Relaxed structures: Ga4GeSb2Te

Films of Ga4GeSb2Te with (100) faces were cut to different thicknesses. Each has the bulk's composition, and bare surfaces. Indices refer to the conventional cell of the ordered crystal (I-42m). On the tetragonal axes of the simpler crystal in which Ge and Te aren't told apart, (100) is of the type {110}. The in-plane lattice was held at the bulk's, and all atoms relaxed.

The (100) surface of Ga4GeSb2Te (I-42m), 6.0 Å film, relaxed in HSE06:
16
Lattice="12.1325 0 0 0 6.0623 0 0 0 18.7677" pbc="T T F"
Sb 2.707 0.534 7.519
Sb 9.426 5.529 7.519
Ga 7.25 0.896 7.7
Ga 4.883 5.166 7.7
Ge 6.066 3.031 7.947
Te 0 3.031 8.733
Ga 4.152 2.029 9.221
Ga 7.981 4.033 9.221
Ga 10.218 1.002 9.546
Ga 1.914 5.06 9.546
Te 6.066 0 10.035
Ge 0 0 10.821
Ga 1.184 2.135 11.068
Ga 10.949 3.927 11.068
Sb 8.773 2.497 11.248
Sb 3.359 3.565 11.248

The (100) surface of Ga4GeSb2Te (I-42m), 6.0 Å film, relaxed in PBEsol:
16
Lattice="12.0672 0 0 0 6.0289 0 0 0 18.7677" pbc="T T F"
Sb 2.722 0.616 7.527
Sb 9.345 5.413 7.527
Ga 7.174 0.847 7.756
Ga 4.894 5.182 7.756
Ge 6.034 3.014 8.06
Te 0 3.014 8.622
Ga 4.132 2.008 9.317
Ga 7.936 4.021 9.317
Ga 10.165 1.006 9.45
Ga 1.902 5.023 9.45
Te 6.034 0 10.145
Ge 0 0 10.708
Ga 1.14 2.167 11.012
Ga 10.927 3.862 11.012
Sb 8.756 2.398 11.241
Sb 3.311 3.631 11.241

The (100) surface of Ga4GeSb2Te (I-42m), 6.0 Å film, relaxed in r2SCAN:
16
Lattice="12.1046 0 0 0 6.0509 0 0 0 18.7677" pbc="T T F"
Sb 2.717 0.521 7.513
Sb 9.388 5.53 7.513
Ga 7.183 0.875 7.684
Ga 4.921 5.176 7.684
Ge 6.052 3.025 7.976
Te 0 3.025 8.707
Ga 4.135 2.015 9.233
Ga 7.97 4.036 9.233
Ga 10.187 1.01 9.534
Ga 1.917 5.04 9.534
Te 6.052 0 10.061
Ge 0 0 10.792
Ga 1.131 2.15 11.084
Ga 10.973 3.901 11.084
Sb 8.769 2.505 11.254
Sb 3.336 3.546 11.254

The (100) surface of Ga4GeSb2Te (I-42m), 9.0 Å film, relaxed in HSE06:
24
Lattice="12.1325 0 0 0 6.0623 0 0 0 21.7803" pbc="T T F"
Ga 7.711 1.476 7.369
Ga 4.422 4.586 7.369
Sb 2.653 0.313 7.637
Sb 9.479 5.749 7.637
Te 0 3.031 7.758
Ge 6.066 3.031 8.171
Ga 4.408 1.539 9.319
Ga 7.724 4.523 9.319
Ga 10.799 1.439 9.384
Ga 1.333 4.623 9.384
Ge 0 0 10.89
Te 6.066 0 10.89
Sb 2.9 3.031 10.89
Sb 9.233 3.031 10.89
Ga 1.333 1.439 12.396
Ga 10.799 4.623 12.396
Ga 7.724 1.539 12.461
Ga 4.408 4.523 12.461
Ge 6.066 3.031 13.609
Te 0 3.031 14.022
Sb 9.479 0.313 14.143
Sb 2.653 5.749 14.143
Ga 4.422 1.476 14.412
Ga 7.711 4.586 14.412

The (100) surface of Ga4GeSb2Te (I-42m), 9.0 Å film, relaxed in PBEsol:
24
Lattice="12.0672 0 0 0 6.0289 0 0 0 21.7803" pbc="T T F"
Ga 7.69 1.436 7.423
Ga 4.377 4.593 7.423
Sb 2.588 0.36 7.665
Sb 9.479 5.669 7.665
Te 0 3.014 7.779
Ge 6.034 3.014 8.185
Ga 4.389 1.532 9.32
Ga 7.678 4.496 9.32
Ga 10.722 1.415 9.392
Ga 1.345 4.614 9.392
Ge 0 0 10.89
Te 6.034 0 10.89
Sb 2.883 3.014 10.89
Sb 9.184 3.014 10.89
Ga 1.345 1.415 12.388
Ga 10.722 4.614 12.388
Ga 7.678 1.532 12.461
Ga 4.389 4.496 12.461
Ge 6.034 3.014 13.596
Te 0 3.014 14.002
Sb 9.479 0.36 14.115
Sb 2.588 5.669 14.115
Ga 4.377 1.436 14.358
Ga 7.69 4.593 14.358

The (100) surface of Ga4GeSb2Te (I-42m), 9.0 Å film, relaxed in r2SCAN:
24
Lattice="12.1046 0 0 0 6.0509 0 0 0 21.7803" pbc="T T F"
Ga 7.678 1.476 7.363
Ga 4.427 4.575 7.363
Sb 2.657 0.305 7.639
Sb 9.447 5.746 7.639
Te 0 3.025 7.769
Ge 6.052 3.025 8.169
Ga 4.403 1.541 9.317
Ga 7.701 4.51 9.317
Ga 10.77 1.431 9.389
Ga 1.335 4.62 9.389
Ge 0 0 10.89
Te 6.052 0 10.89
Sb 2.89 3.025 10.89
Sb 9.214 3.025 10.89
Ga 1.335 1.431 12.391
Ga 10.77 4.62 12.391
Ga 7.701 1.541 12.464
Ga 4.403 4.51 12.464
Ge 6.052 3.025 13.612
Te 0 3.025 14.012
Sb 9.447 0.305 14.141
Sb 2.657 5.746 14.141
Ga 4.427 1.476 14.418
Ga 7.678 4.575 14.418

The (100) surface of Ga4GeSb2Te (I-42m), 12.1 Å film, relaxed in HSE06:
32
Lattice="12.1325 0 0 0 6.0623 0 0 0 24.7929" pbc="T T F"
Ga 7.701 1.491 7.384
Ga 4.432 4.571 7.384
Sb 2.676 0.32 7.613
Sb 9.456 5.742 7.613
Te 0 3.031 7.753
Ge 6.066 3.031 8.231
Ga 10.76 1.438 9.342
Ga 4.412 1.497 9.349
Ga 1.372 4.624 9.342
Ga 7.721 4.565 9.349
Ge 0 0 10.81
Te 6.066 0 10.934
Sb 9.155 2.958 10.892
Sb 2.977 3.105 10.892
Ga 1.472 1.358 12.217
Ga 10.661 4.705 12.217
Ga 7.538 1.674 12.576
Ga 4.594 4.389 12.576
Sb 3.089 0.073 13.901
Te 0 3.031 13.859
Sb 9.044 5.989 13.901
Ge 6.066 3.031 13.983
Ga 10.478 1.534 15.444
Ga 1.655 4.529 15.444
Ga 4.694 1.593 15.451
Ga 7.438 4.469 15.451
Ge 0 0 16.562
Te 6.066 0 17.04
Sb 8.743 2.711 17.179
Sb 3.39 3.352 17.179
Ga 1.635 1.54 17.409
Ga 10.498 4.522 17.409

The (100) surface of Ga4GeSb2Te (I-42m), 12.1 Å film, relaxed in PBEsol:
32
Lattice="12.0672 0 0 0 6.0289 0 0 0 24.7929" pbc="T T F"
Ga 7.675 1.445 7.454
Ga 4.392 4.584 7.454
Sb 2.616 0.377 7.642
Sb 9.452 5.652 7.642
Te 0 3.014 7.786
Ge 6.034 3.014 8.27
Ga 10.682 1.405 9.353
Ga 4.376 1.501 9.369
Ga 7.691 4.528 9.369
Ga 1.386 4.624 9.353
Ge 0 0 10.817
Te 6.034 0 10.933
Sb 9.109 2.916 10.91
Sb 2.958 3.113 10.91
Ga 1.448 1.37 12.215
Ga 10.62 4.659 12.215
Ga 7.481 1.644 12.578
Ga 4.586 4.385 12.578
Sb 3.075 0.099 13.883
Te 0 3.014 13.86
Sb 8.992 5.93 13.883
Ge 6.034 3.014 13.976
Ga 10.409 1.514 15.424
Ga 4.648 1.609 15.439
Ga 7.419 4.42 15.439
Ga 1.658 4.515 15.424
Ge 0 0 16.523
Te 6.034 0 17.007
Sb 8.649 2.638 17.151
Sb 3.418 3.391 17.151
Ga 1.641 1.57 17.339
Ga 10.426 4.459 17.339

The (100) surface of Ga4GeSb2Te (I-42m), 12.1 Å film, relaxed in r2SCAN:
32
Lattice="12.1046 0 0 0 6.0509 0 0 0 24.7929" pbc="T T F"
Ga 7.665 1.489 7.381
Ga 4.44 4.562 7.381
Sb 2.682 0.312 7.617
Sb 9.423 5.738 7.617
Te 0 3.025 7.767
Ge 6.052 3.025 8.232
Ga 10.728 1.431 9.349
Ga 4.406 1.5 9.35
Ga 1.377 4.62 9.349
Ga 7.699 4.551 9.35
Ge 0 0 10.807
Te 6.052 0 10.94
Sb 9.134 2.953 10.898
Sb 2.971 3.098 10.898
Ga 1.463 1.353 12.212
Ga 10.642 4.698 12.212
Ga 7.515 1.673 12.581
Ga 4.59 4.378 12.581
Sb 3.082 0.073 13.895
Te 0 3.025 13.853
Sb 9.023 5.978 13.895
Ge 6.052 3.025 13.986
Ga 10.458 1.526 15.443
Ga 4.676 1.594 15.444
Ga 1.647 4.525 15.443
Ga 7.429 4.457 15.444
Ge 0 0 16.561
Te 6.052 0 17.026
Sb 8.734 2.713 17.176
Sb 3.37 3.338 17.176
Ga 1.612 1.537 17.412
Ga 10.492 4.514 17.412

The (100) surface of Ga4GeSb2Te (I-42m), 15.1 Å film, relaxed in HSE06:
40
Lattice="12.1325 0 0 0 6.0623 0 0 0 27.8055" pbc="T T F"
Ga 7.712 1.498 7.369
Ga 4.421 4.564 7.369
Sb 2.672 0.318 7.602
Sb 9.461 5.744 7.602
Te 0 3.031 7.756
Ge 6.066 3.031 8.212
Ga 10.769 1.426 9.344
Ga 4.417 1.493 9.328
Ga 1.363 4.636 9.344
Ga 7.715 4.569 9.328
Ge 0 0 10.838
Te 6.066 0 10.928
Sb 9.163 2.971 10.86
Sb 2.97 3.091 10.86
Ga 1.461 1.394 12.237
Ga 10.672 4.669 12.237
Ga 7.573 1.675 12.534
Ga 4.56 4.388 12.534
Sb 3.015 0 13.903
Sb 9.118 0 13.903
Te 0 3.031 13.903
Ge 6.066 3.031 13.903
Ga 4.56 1.675 15.271
Ga 7.573 4.388 15.271
Ga 10.672 1.394 15.568
Ga 1.461 4.669 15.568
Te 6.066 0 16.877
Sb 2.97 2.971 16.946
Sb 9.163 3.091 16.946
Ge 0 0 16.968
Ga 1.363 1.426 18.462
Ga 7.715 1.493 18.477
Ga 4.417 4.569 18.477
Ga 10.769 4.636 18.462
Ge 6.066 3.031 19.594
Te 0 3.031 20.049
Sb 9.461 0.318 20.203
Sb 2.672 5.744 20.203
Ga 4.421 1.498 20.436
Ga 7.712 4.564 20.436

The (100) surface of Ga4GeSb2Te (I-42m), 15.1 Å film, relaxed in PBEsol:
40
Lattice="12.0672 0 0 0 6.0289 0 0 0 27.8055" pbc="T T F"
Ga 7.696 1.464 7.446
Ga 4.371 4.565 7.446
Sb 2.609 0.369 7.641
Sb 9.458 5.66 7.641
Te 0 3.014 7.798
Ge 6.034 3.014 8.258
Ga 10.695 1.394 9.369
Ga 4.39 1.485 9.352
Ga 7.678 4.544 9.352
Ga 1.372 4.635 9.369
Ge 0 0 10.863
Te 6.034 0 10.946
Sb 9.114 2.94 10.875
Sb 2.953 3.089 10.875
Ga 1.452 1.396 12.248
Ga 10.615 4.633 12.248
Ga 7.522 1.661 12.541
Ga 4.545 4.368 12.541
Sb 2.999 0 13.903
Sb 9.068 0 13.903
Te 0 3.014 13.903
Ge 6.034 3.014 13.903
Ga 4.545 1.661 15.265
Ga 7.522 4.368 15.265
Ga 10.615 1.396 15.558
Ga 1.452 4.633 15.558
Ge 0 0 16.942
Te 6.034 0 16.86
Sb 2.953 2.94 16.93
Sb 9.114 3.089 16.93
Ga 1.372 1.394 18.437
Ga 10.695 4.635 18.437
Ga 7.678 1.485 18.454
Ga 4.39 4.544 18.454
Ge 6.034 3.014 19.548
Te 0 3.014 20.007
Sb 9.458 0.369 20.165
Sb 2.609 5.66 20.165
Ga 4.371 1.464 20.36
Ga 7.696 4.565 20.36

The (100) surface of Ga4GeSb2Te (I-42m), 15.1 Å film, relaxed in r2SCAN:
40
Lattice="12.1046 0 0 0 6.0509 0 0 0 27.8055" pbc="T T F"
Ga 7.675 1.496 7.371
Ga 4.43 4.555 7.371
Sb 2.678 0.311 7.609
Sb 9.426 5.74 7.609
Te 0 3.025 7.77
Ge 6.052 3.025 8.219
Ga 4.412 1.495 9.334
Ga 7.693 4.556 9.334
Ga 10.737 1.419 9.351
Ga 1.368 4.632 9.351
Ge 0 0 10.836
Te 6.052 0 10.94
Sb 9.144 2.966 10.868
Sb 2.961 3.085 10.868
Ga 1.451 1.387 12.235
Ga 10.653 4.664 12.235
Ga 7.554 1.675 12.542
Ga 4.551 4.376 12.542
Sb 3.003 0 13.903
Sb 9.102 0 13.903
Te 0 3.025 13.903
Ge 6.052 3.025 13.903
Ga 4.551 1.675 15.263
Ga 7.554 4.376 15.263
Ga 10.653 1.387 15.571
Ga 1.451 4.664 15.571
Te 6.052 0 16.865
Sb 2.961 2.966 16.937
Sb 9.144 3.085 16.937
Ge 0 0 16.97
Ga 1.368 1.419 18.454
Ga 7.693 1.495 18.471
Ga 4.412 4.556 18.471
Ga 10.737 4.632 18.454
Ge 6.052 3.025 19.587
Te 0 3.025 20.035
Sb 9.426 0.311 20.197
Sb 2.678 5.74 20.197
Ga 4.43 1.496 20.435
Ga 7.675 4.555 20.435
